Relaxed crystal structures

Ni2SbTe2 (P63/mmc), relaxed in rVV10:
{"group": "P6_3/mmc", "cell": {"a": 3.983, "c": 16.104}, "sites": [["Ni", "4e", 0, 0, 0.1665], ["Sb", "2c", "1/3", "2/3", 0.25], ["Te", "4f", "1/3", "2/3", 0.5895]]}

Ni2SbSe2 (P63/mmc), relaxed in r2SCAN+rVV10:
{"group": "P6_3/mmc", "cell": {"a": 3.734, "c": 14.951}, "sites": [["Ni", "4e", 0, 0, 0.1591], ["Sb", "2c", "1/3", "2/3", 0.25], ["Se", "4f", "1/3", "2/3", 0.5884]]}

Ni2SiTe2 (P63/mmc), relaxed in r2SCAN+rVV10:
{"group": "P6_3/mmc", "cell": {"a": 3.601, "c": 17.743}, "sites": [["Ni", "4e", 0, 0, 0.183], ["Si", "2c", "1/3", "2/3", 0.25], ["Te", "4f", "1/3", "2/3", 0.6036]]}
